Relaxed point defects in WS2 (P63/mmc)

Each is one defect in a periodic cell, named by the atoms that it adds and removes. Nearby atoms may have rearranged, and its site needn't be the most stable one. Unless it was free, the lattice is the bulk crystal's, which may come from another functional.

One interstitial Ga atom (GaS36W18, charge +3), relaxed in r2SCAN+rVV10:
55
Lattice="9.5099 0 0 4.7549 8.2358 0 0 0 12.4916" pbc="T T T"
S 4.753 0.896 1.609
S 7.941 0.892 1.645
S 3.165 3.645 1.609
S 6.342 3.645 1.605
S 9.505 3.646 1.613
S 4.753 6.403 1.643
S 7.924 6.387 1.613
S 11.089 6.388 1.612
S 1.566 0.892 1.651
W 3.184 1.818 3.17
W 6.313 1.813 3.173
W 9.503 1.821 3.202
W 4.745 4.531 3.171
W 7.917 4.553 3.174
W 11.088 4.554 3.172
W 6.343 7.293 3.201
W 9.503 7.3 3.171
W 12.665 7.294 3.197
S 1.597 0.904 4.744
S 4.754 0.904 4.739
S 7.909 0.902 4.745
S 3.174 3.639 4.736
S 6.333 3.637 4.738
S 9.508 3.653 4.742
S 4.752 6.37 4.743
S 7.934 6.383 4.74
S 11.082 6.382 4.738
S 3.182 1.817 7.74
S 6.331 1.816 7.738
S 9.513 1.829 7.735
S 4.756 4.546 7.736
S 7.931 4.562 7.74
S 11.09 4.561 7.741
S 6.355 7.298 7.732
S 9.51 7.296 7.739
S 12.668 7.295 7.734
W 1.6 0.905 9.281
W 4.761 0.899 9.307
W 7.921 0.907 9.276
W 3.177 3.646 9.305
W 6.348 3.646 9.304
W 9.519 3.668 9.306
W 4.762 6.379 9.276
W 7.951 6.386 9.305
W 11.08 6.382 9.308
S 9.512 1.797 10.835
S 6.324 7.307 10.834
S 12.698 7.307 10.827
S 3.176 1.811 10.865
S 6.34 1.812 10.864
S 4.759 4.553 10.865
S 7.923 4.555 10.873
S 11.099 4.555 10.869
S 9.511 7.304 10.869
Ga 4.751 8.218 12.485

One interstitial Ga atom (GaS36W18, charge +1), relaxed in r2SCAN+rVV10:
55
Lattice="9.5099 0 0 4.7549 8.2358 0 0 0 12.4916" pbc="T T T"
S 4.753 0.918 1.642
S 3.177 3.652 1.642
S 6.326 3.65 1.64
S 9.505 3.656 1.628
S 7.921 6.398 1.629
S 11.089 6.398 1.631
S 1.621 0.931 1.671
S 7.888 0.925 1.668
S 4.749 6.367 1.662
W 3.187 1.834 3.225
W 6.315 1.834 3.223
W 9.504 1.828 3.204
W 4.751 4.548 3.226
W 7.913 4.563 3.189
W 11.088 4.561 3.189
W 6.34 7.308 3.204
W 9.499 7.311 3.19
W 12.663 7.306 3.206
S 9.505 3.659 4.748
S 1.586 0.912 4.76
S 4.754 0.895 4.773
S 7.921 0.911 4.761
S 3.16 3.663 4.775
S 6.341 3.658 4.773
S 4.753 6.401 4.762
S 7.925 6.394 4.75
S 11.083 6.393 4.751
S 3.181 1.843 7.735
S 6.339 1.842 7.735
S 9.512 1.835 7.723
S 4.759 4.576 7.737
S 7.923 4.577 7.712
S 11.104 4.573 7.71
S 6.343 7.325 7.724
S 9.51 7.341 7.711
S 12.678 7.324 7.725
W 1.601 0.929 9.279
W 4.765 0.924 9.295
W 7.924 0.928 9.281
W 3.176 3.675 9.296
W 6.351 3.673 9.296
W 9.513 3.688 9.259
W 4.761 6.407 9.281
W 7.949 6.401 9.262
W 11.077 6.401 9.26
S 9.516 1.869 10.823
S 7.938 4.585 10.845
S 11.087 4.583 10.842
S 6.376 7.311 10.817
S 9.511 7.318 10.843
S 12.644 7.305 10.814
S 3.175 1.838 10.854
S 6.344 1.838 10.856
S 4.759 4.58 10.857
Ga 14.262 8.234 12.488

One interstitial Ga atom (GaS36W18, charge +2, atomic moments summing to 0.9 μB), relaxed in r2SCAN+rVV10:
55
Lattice="9.5099 0 0 4.7549 8.2358 0 0 0 12.4916" pbc="T T T"
S 4.753 0.899 1.632
S 3.171 3.64 1.632
S 6.334 3.64 1.629
S 9.506 3.643 1.627
S 7.923 6.385 1.628
S 11.089 6.384 1.629
S 1.594 0.903 1.667
S 7.914 0.901 1.662
S 4.751 6.376 1.659
W 3.185 1.818 3.204
W 6.314 1.816 3.204
W 9.503 1.817 3.21
W 4.748 4.531 3.205
W 11.088 4.549 3.188
W 7.915 4.55 3.188
W 6.342 7.292 3.209
W 9.501 7.298 3.188
W 12.664 7.292 3.208
S 1.591 0.9 4.759
S 4.754 0.891 4.764
S 7.916 0.898 4.76
S 3.167 3.642 4.764
S 6.338 3.64 4.763
S 9.507 3.648 4.753
S 4.752 6.378 4.759
S 7.929 6.381 4.753
S 11.083 6.38 4.752
S 3.181 1.819 7.725
S 6.335 1.819 7.725
S 9.512 1.821 7.718
S 4.758 4.551 7.725
S 7.927 4.56 7.714
S 11.097 4.557 7.714
S 6.349 7.301 7.718
S 9.51 7.308 7.714
S 12.673 7.3 7.719
W 1.6 0.908 9.27
W 4.763 0.901 9.29
W 7.922 0.908 9.269
W 3.176 3.65 9.289
W 6.349 3.649 9.289
W 9.516 3.668 9.273
W 4.761 6.382 9.268
W 7.95 6.383 9.274
W 11.079 6.381 9.274
S 3.176 1.815 10.849
S 6.341 1.815 10.85
S 9.513 1.823 10.818
S 7.931 4.56 10.849
S 11.093 4.559 10.845
S 6.35 7.299 10.816
S 9.511 7.301 10.846
S 12.671 7.296 10.81
S 4.759 4.556 10.85
Ga 4.753 8.218 12.485

One interstitial Ga atom (GaS36W18, charge +2, atomic moments summing to 0.9 μB), relaxed in HSE06:
55
Lattice="9.5099 0 0 4.7549 8.2358 0 0 0 12.4916" pbc="T T T"
S 6.333 3.639 1.648
S 9.505 3.642 1.649
S 7.923 6.383 1.649
S 1.589 0.9 1.684
S 4.753 0.897 1.651
S 7.917 0.897 1.678
S 3.17 3.64 1.651
S 4.75 6.38 1.676
S 11.087 6.383 1.65
W 3.181 1.816 3.199
W 6.315 1.815 3.199
W 9.501 1.816 3.207
W 4.747 4.532 3.2
W 7.913 4.549 3.188
W 11.088 4.548 3.188
W 6.34 7.291 3.206
W 9.5 7.298 3.187
W 12.662 7.291 3.206
S 1.591 0.899 4.735
S 4.753 0.893 4.74
S 7.913 0.898 4.737
S 3.167 3.641 4.74
S 6.335 3.639 4.74
S 9.505 3.647 4.732
S 4.751 6.376 4.737
S 7.928 6.38 4.732
S 11.082 6.379 4.731
S 3.182 1.82 7.747
S 6.336 1.819 7.746
S 9.513 1.823 7.741
S 4.759 4.552 7.746
S 7.929 4.561 7.738
S 11.097 4.558 7.738
S 6.351 7.301 7.741
S 9.511 7.307 7.738
S 12.674 7.3 7.742
W 1.602 0.909 9.272
W 4.764 0.902 9.29
W 7.924 0.909 9.271
W 3.177 3.651 9.29
W 6.351 3.651 9.289
W 9.517 3.667 9.278
W 4.763 6.384 9.271
W 7.949 6.385 9.279
W 11.083 6.383 9.279
S 3.177 1.816 10.827
S 6.342 1.816 10.828
S 9.514 1.819 10.802
S 4.76 4.557 10.828
S 7.931 4.56 10.83
S 11.094 4.559 10.826
S 6.347 7.302 10.8
S 9.512 7.302 10.826
S 12.676 7.299 10.794
Ga 4.754 8.217 12.485

One interstitial Ga atom (GaS36W18, charge +1), relaxed in HSE06:
55
Lattice="9.5099 0 0 4.7549 8.2358 0 0 0 12.4916" pbc="T T T"
S 1.62 0.93 1.702
S 4.753 0.918 1.676
S 7.886 0.924 1.698
S 6.324 3.649 1.673
S 3.177 3.651 1.676
S 9.504 3.656 1.661
S 4.748 6.364 1.694
S 7.921 6.396 1.662
S 11.087 6.396 1.664
W 3.185 1.833 3.236
W 6.315 1.833 3.234
W 9.502 1.826 3.211
W 4.75 4.547 3.237
W 7.911 4.561 3.201
W 11.087 4.56 3.202
W 6.338 7.307 3.212
W 9.498 7.311 3.203
W 12.663 7.306 3.214
S 1.584 0.911 4.749
S 9.504 3.658 4.739
S 7.923 6.394 4.741
S 11.083 6.393 4.741
S 4.754 0.894 4.765
S 7.921 0.91 4.751
S 3.159 3.662 4.766
S 6.341 3.658 4.765
S 4.752 6.4 4.752
S 3.182 1.843 7.744
S 6.341 1.842 7.744
S 9.513 1.835 7.733
S 4.76 4.578 7.746
S 7.924 4.578 7.72
S 11.105 4.573 7.719
S 6.343 7.326 7.734
S 9.51 7.342 7.72
S 12.68 7.325 7.736
W 9.514 3.688 9.249
W 11.08 6.403 9.249
W 1.602 0.93 9.271
W 4.766 0.925 9.282
W 7.926 0.929 9.273
W 3.177 3.676 9.283
W 6.353 3.674 9.283
W 4.763 6.409 9.273
W 7.95 6.403 9.25
S 3.177 1.84 10.821
S 6.343 1.839 10.823
S 9.517 1.871 10.792
S 4.76 4.58 10.824
S 7.94 4.587 10.812
S 11.087 4.585 10.809
S 6.378 7.311 10.787
S 9.512 7.318 10.809
S 12.644 7.306 10.783
Ga 14.263 8.234 12.488

One interstitial Ga atom (GaS36W18, charge +3), relaxed in HSE06:
55
Lattice="9.5099 0 0 4.7549 8.2358 0 0 0 12.4916" pbc="T T T"
S 4.752 0.894 1.623
S 3.163 3.645 1.622
S 6.342 3.645 1.619
S 9.505 3.645 1.631
S 7.924 6.386 1.631
S 11.088 6.386 1.63
S 1.557 0.886 1.661
S 7.947 0.887 1.655
S 4.753 6.412 1.654
W 3.179 1.816 3.158
W 6.314 1.812 3.16
W 9.501 1.821 3.197
W 4.744 4.534 3.159
W 7.915 4.552 3.17
W 11.088 4.552 3.168
W 6.342 7.291 3.196
W 9.502 7.3 3.166
W 12.662 7.292 3.191
S 1.597 0.904 4.716
S 4.752 0.907 4.709
S 7.906 0.902 4.718
S 3.176 3.636 4.708
S 6.329 3.636 4.709
S 9.507 3.653 4.718
S 4.75 6.368 4.716
S 7.933 6.382 4.716
S 11.081 6.381 4.714
S 3.184 1.818 7.764
S 6.331 1.817 7.761
S 9.514 1.831 7.762
S 4.757 4.546 7.76
S 7.935 4.564 7.768
S 11.088 4.563 7.77
S 6.358 7.297 7.76
S 9.512 7.293 7.769
S 12.667 7.295 7.761
W 1.602 0.907 9.286
W 4.762 0.899 9.311
W 7.922 0.909 9.282
W 3.177 3.647 9.31
W 6.35 3.648 9.308
W 9.521 3.666 9.319
W 4.764 6.378 9.281
W 7.95 6.388 9.318
W 11.085 6.384 9.32
S 3.177 1.813 10.847
S 6.341 1.813 10.847
S 9.512 1.788 10.824
S 4.76 4.554 10.847
S 6.317 7.313 10.823
S 12.708 7.313 10.816
S 7.922 4.554 10.859
S 11.101 4.555 10.855
S 9.512 7.306 10.855
Ga 4.751 8.218 12.485
